Relaxed structures: amorphous Si53B47 oxynitride with 45% N

A learned potential made each cell by melting and quenching, and DFT then relaxed it at 0 K.

A cell of the glass, with its volume free (B20N26O33Si21), relaxed in r2SCAN+rVV10:
100
Lattice="10.8783 0 0 0 10.8783 0 0 0 10.8783" pbc="T T T"
Si 6.592 10.594 0.007
O 0.846 3.429 0.131
N 4.996 0.389 0.247
Si 10.501 7.563 0.219
Si 10.756 2.166 0.603
N 0.696 6.237 0.579
Si 5.096 2.071 0.664
Si 7.846 3.437 0.731
N 0.284 9.044 0.696
N 2.103 0.211 0.81
O 9.261 2.724 0.833
B 6.772 8.579 0.819
O 6.868 7.199 1.138
B 7.923 6.413 1.287
O 9.201 7.24 1.323
N 6.512 2.639 1.501
N 8.159 4.988 1.544
N 6.945 9.807 1.6
O 3.903 2.318 1.795
B 1.184 6.53 1.909
B 0.524 8.937 2.13
N 0.409 1.842 2.221
Si 1.582 0.593 2.346
O 2.285 6.002 2.497
B 9.87 7.063 2.612
N 0.326 7.549 2.664
B 4.058 1.331 2.757
B 6.418 2.026 2.83
B 8.889 4.886 2.794
N 5.413 0.904 3.002
N 0.854 10.015 3.011
Si 6.319 10.323 3.098
O 2.905 0.831 3.316
O 1.154 4.173 3.344
N 9.112 6.202 3.418
Si 0.067 2.981 3.461
B 2.216 5.008 3.454
N 9.384 3.723 3.559
O 5.745 8.938 3.775
N 7.18 2.239 4.004
B 0.99 9.891 4.424
O 3.157 4.93 4.459
N 7.352 10.619 4.572
O 0.268 2.181 4.849
Si 8.245 3.328 4.844
B 7.606 1.138 4.913
Si 8.661 6.457 5.022
Si 6.739 9.068 5.091
O 7.68 7.749 5.196
O 1.387 8.778 5.192
N 1.205 0.038 5.449
B 1.227 1.458 5.497
N 7.927 4.939 5.544
O 3.834 7.272 5.507
O 1.362 6.136 5.68
O 10.002 6.93 5.745
Si 2.973 5.89 5.767
N 8.357 1.937 5.939
B 1.885 9.794 6.047
O 2.175 2.151 6.23
B 0.285 6.589 6.347
O 5.704 9.13 6.333
Si 4.27 8.431 6.541
N 2.963 9.55 6.96
Si 7.254 5.199 7.116
O 5.977 6.174 7.138
B 8.832 1.666 7.283
N 3.414 5.372 7.328
B 1.884 2.307 7.548
O 9.438 0.495 7.66
O 0.252 6.616 7.716
O 6.842 3.809 7.823
O 8.445 5.964 7.946
O 0.73 1.75 8.006
Si 4.703 6.207 8.183
N 4.262 7.85 8.179
O 8.782 2.594 8.338
B 2.704 4.585 8.325
N 2.747 3.14 8.379
Si 9.848 6.266 8.646
Si 3.101 8.973 8.554
Si 10.676 0.622 8.732
B 7.707 3.298 8.782
O 0.535 10.026 8.898
B 3.487 2.401 9.325
O 3.201 1.069 9.388
O 2.05 5.223 9.356
O 10.297 4.974 9.514
N 4.994 5.544 9.668
O 9.738 7.51 9.691
B 4.87 4.303 9.962
O 7.472 3.716 10.061
N 2.727 9.445 10.056
O 7.486 0.771 10.193
N 4.552 2.989 10.181
N 10.764 0.85 10.423
Si 0.818 4.889 10.361
O 6.497 8.963 10.402
Si 0.974 10.283 10.553
Si 3.423 0.016 10.65

A cell of the glass, with its volume free (B20N28O34Si23), relaxed in r2SCAN+rVV10:
105
Lattice="11.0639 0 0 0 11.0639 0 0 0 11.0639" pbc="T T T"
B 4.363 5.14 0.092
B 10.379 10.075 0.118
Si 0.236 1.4 0.226
O 8.573 2.766 0.213
N 1.836 1.27 0.258
Si 8.041 9.182 0.43
B 7.419 2.04 0.497
Si 10.207 7.41 0.547
O 8.577 7.652 0.527
O 1.919 6.198 0.762
O 9.298 10.078 1.033
N 5.276 5.107 1.14
O 4.208 1.662 1.232
N 7.503 0.85 1.3
O 6.814 9.499 1.402
Si 2.768 0.91 1.534
N 10.552 1.187 1.822
O 1.861 8.294 1.777
B 6.618 10.814 1.798
N 10.877 6.813 1.941
N 3.287 10.366 1.862
B 1.488 6.901 1.962
Si 8.918 0.866 2.231
B 5.487 5.829 2.17
B 2.834 9.058 2.263
O 5.808 10.952 2.855
Si 0.442 0.816 3.21
N 2.072 1.324 3.151
O 8.355 6.451 3.238
Si 4.367 10.283 3.192
N 2.168 6.339 3.312
N 5.522 6.576 3.324
O 0.464 10.203 3.322
O 8.636 2.007 3.407
Si 9.939 6.919 3.357
N 3.759 8.662 3.39
O 8.714 10.712 3.519
Si 3.752 7.021 3.821
B 8.621 9.292 3.82
O 7.378 8.727 3.921
Si 7.051 7.101 3.985
N 9.838 8.56 3.998
B 1.268 5.69 4.253
B 11.013 9.407 4.297
O 3.938 0.226 4.4
B 2.752 0.886 4.361
N 10.853 5.946 4.358
Si 8.944 1.073 4.702
N 10.689 1.084 4.778
O 3.86 6.602 5.367
N 1.426 4.914 5.523
O 7.108 6.684 5.545
O 2.109 0.904 5.599
N 3.798 3.369 5.725
N 0.47 9.611 5.684
Si 0.648 0.277 5.899
N 7.923 0.858 5.896
Si 10.978 5.606 6.006
B 4.847 2.957 6.354
Si 2.594 4.219 6.493
O 9.92 4.688 6.844
O 0.036 7.021 6.839
Si 3.575 6.848 6.942
Si 0.848 8.449 6.906
O 2.437 8.029 7.009
Si 6.744 6.482 7.094
N 5.872 2.719 7.223
Si 8.098 0.973 7.5
O 1.735 3.118 7.545
N 7.257 4.872 7.5
O 3.03 5.411 7.532
N 5.152 7.083 7.534
N 0.561 0.792 7.608
B 1.211 1.974 7.659
Si 8.767 4.106 7.84
B 6.149 4.025 7.877
O 8.645 2.503 7.964
O 9.207 10.943 8.046
O 7.28 7.715 8.065
B 5.915 8.098 8.203
B 5.622 1.715 8.317
N 6.624 0.687 8.43
N 0.349 9.184 8.393
O 5.455 9.242 8.744
Si 10.685 10.77 8.668
O 5.324 4.406 8.867
N 4.558 2.064 9.25
B 4.478 3.502 9.504
N 9.332 4.438 9.494
Si 6.299 10.425 9.467
B 10.049 5.552 9.7
Si 0.626 8.13 9.705
O 2.128 7.59 9.825
N 10.643 6.679 10.022
O 7.654 9.711 10.029
N 10.609 0.123 10.31
O 10.786 2.79 10.516
B 9.528 3.262 10.463
O 3.844 3.952 10.597
O 3.911 6.309 10.564
O 5.377 11.021 10.666
B 2.633 6.7 10.78
Si 4.933 1.526 10.876
O 6.283 2.459 11.008
N 10.984 8.835 11.055

A cell of the glass, with its volume free (B20N26O33Si21), relaxed in r2SCAN+rVV10:
100
Lattice="10.8508 0 0 0 10.8508 0 0 0 10.8508" pbc="T T T"
N 1.802 2.336 0.026
O 3.948 6.71 0.029
N 2.06 8.673 0.094
B 4.506 5.546 0.4
Si 8.284 4.014 0.643
O 0.003 5.372 0.576
O 6.886 3.184 0.702
O 6.569 7.807 0.667
Si 6.124 9.384 0.783
Si 5.381 3.711 0.965
O 4.516 9.209 1.04
Si 7.947 7.045 1.076
O 7.874 5.438 1.322
B 1.948 2.545 1.423
N 10.552 8.285 1.516
Si 1.265 8.703 1.648
O 4.622 2.523 1.701
N 9.504 3.314 1.722
O 5.069 5.213 1.653
Si 0.005 4.395 1.865
O 1.449 3.696 1.992
N 6.877 10.081 2.078
O 1.385 10.193 2.302
N 2.532 1.659 2.452
O 2.303 7.726 2.541
N 8.369 7.759 2.581
B 9.835 7.92 2.612
B 3.922 1.835 2.655
O 7.963 1.387 2.865
B 7.444 0.139 3.046
Si 1.365 0.664 3.194
Si 9.276 2.306 3.15
O 10.628 5.221 3.204
Si 7.231 8.827 3.271
N 10.674 1.386 3.616
O 5.88 7.977 3.599
O 4.613 1.338 3.751
O 10.427 7.512 3.847
B 0.061 6.257 4.024
Si 2.999 7.933 3.964
B 5.491 6.843 4.225
O 3.64 9.458 4.165
N 7.545 10.185 4.285
N 4.063 6.659 4.45
O 8.958 3.123 4.553
O 6.42 5.945 4.731
N 1.575 0.252 4.893
B 4.757 1.708 5.039
Si 10.781 0.628 5.223
N 0.912 6.131 5.176
B 7.63 6.341 5.219
N 1.874 8.308 5.323
Si 2.552 9.845 5.324
O 9.709 10.262 5.295
O 4.315 2.957 5.443
B 8.366 10.547 5.409
N 8.832 5.616 5.574
B 0.781 7.492 5.729
O 7.845 7.664 5.73
Si 9.342 4.026 5.869
B 1.221 4.896 5.855
N 5.292 0.792 6.033
B 3.131 3.275 6.044
Si 3.503 6.101 5.956
N 2.659 4.64 6.073
N 0.221 3.978 6.262
O 2.314 2.301 6.545
N 7.885 0.476 6.576
Si 9.136 7.01 6.561
O 10.565 7.781 6.557
N 10.53 1.379 6.738
B 6.46 0.378 6.845
O 3.486 9.922 6.78
B 4.682 10.667 6.868
Si 0.812 2.61 7.167
N 8.625 3.323 7.264
N 3.779 6.998 7.251
Si 8.932 1.594 7.398
N 5.707 10.415 7.83
Si 3.38 8.415 7.911
O 8.641 6.638 8.042
O 1.812 8.708 8.303
B 8.661 3.302 8.747
N 0.979 2.656 8.841
O 8.718 1.898 9.033
B 5.492 9.791 9.106
O 10.834 6.015 9.194
N 4.291 8.944 9.256
Si 9.197 6.014 9.421
N 0.903 0.167 9.579
Si 1.478 9.556 9.651
B 1.188 1.491 9.788
N 8.688 4.345 9.781
B 1.611 3.4 9.901
O 1.824 4.745 10.019
B 0.655 5.426 10.217
O 6.307 10.071 10.163
O 4.655 4.38 10.467
O 8.788 7.084 10.538
Si 3.73 8.309 10.803

A cell of the glass, with its volume free (B18N26O32Si22), relaxed in r2SCAN+rVV10:
98
Lattice="10.4534 0 0 0 10.4534 0 0 0 10.4534" pbc="T T T"
O 3.501 5.22 0.045
O 6.944 7.047 0.062
N 2.209 7.768 0.094
N 7.619 4.424 0.291
N 9.753 3.011 0.379
B 4.599 4.48 0.464
O 8.33 9.774 0.515
Si 6.829 10.363 0.507
Si 0.725 3.9 0.733
B 0.383 0.352 0.836
O 6.359 1.453 0.938
B 8.536 3.55 0.941
N 0.521 5.569 0.933
Si 4.737 1.853 1.083
Si 7.4 5.928 1.137
B 9.685 2.219 1.611
N 4.639 3.518 1.555
Si 2.412 7.908 1.692
O 6.114 9.488 1.693
N 0.218 1.185 1.936
N 4.219 0.552 2.083
O 8.691 6.353 2.086
O 6.185 5.612 2.167
N 8.63 2.906 2.311
O 3.751 7.177 2.346
Si 10.31 6.275 2.404
N 1.173 3.369 2.457
N 2.31 9.405 2.61
B 5.233 10.079 2.566
B 2.95 0.205 2.7
B 1.253 1.906 2.665
N 0.873 7.585 2.659
Si 5.399 4.341 2.841
N 2.274 1.293 3.411
B 0.784 4.223 3.419
B 1.211 8.788 3.377
O 6.367 3.306 3.571
Si 7.896 2.84 3.848
Si 4.364 6.762 3.775
O 4.424 5.126 3.879
O 5.26 9.84 3.912
N 0.117 5.191 4.042
O 5.839 7.364 4.173
O 7.946 1.331 4.404
O 0.733 9.209 4.556
B 2.266 1.322 4.817
O 3.378 7.374 4.917
Si 6.036 8.8 4.899
N 8.441 3.922 5.13
O 7.563 9.314 5.098
O 1.246 2.085 5.376
Si 8.115 0.302 5.643
O 3.121 0.614 5.615
B 7.198 4.24 5.833
Si 9.864 4.69 5.754
O 9.664 0.12 6.008
O 6.332 3.222 6.078
B 3.033 6.856 6.127
Si 0.248 9.355 6.073
O 2.271 5.741 6.162
O 6.84 5.449 6.363
O 5.471 8.763 6.409
B 1.272 2.581 6.67
O 10.158 8 6.712
N 0.648 3.884 6.784
N 9.188 5.777 6.945
N 7.354 0.856 7.081
B 7.796 6.044 7.136
O 1.454 9.704 7.056
Si 2.633 0.317 7.165
O 3.418 7.404 7.313
Si 6.499 2.306 7.373
Si 1.81 4.973 7.54
N 2.015 1.846 7.73
O 4.999 1.855 7.695
Si 4.535 8.503 7.706
Si 10.094 6.925 7.936
N 3.834 10.009 8.127
O 7.425 6.819 8.202
B 7.445 0.019 8.279
N 3.171 4.187 8.271
N 1.002 6.052 8.539
O 8.563 9.713 8.453
O 7.183 3.164 8.613
Si 4.825 0.721 8.857
O 5.395 7.845 8.92
Si 2.752 2.66 9.069
B 4.029 4.809 9.24
B 6.563 7.205 9.199
N 6.364 0.044 9.283
N 9.889 7.653 9.512
B 6.756 4.011 9.615
N 5.408 4.537 9.695
Si 9.436 9.293 9.789
N 3.963 1.727 9.968
Si 0.949 6.838 10.093
N 0.326 10.227 10.149
O 1.8 3.14 10.289
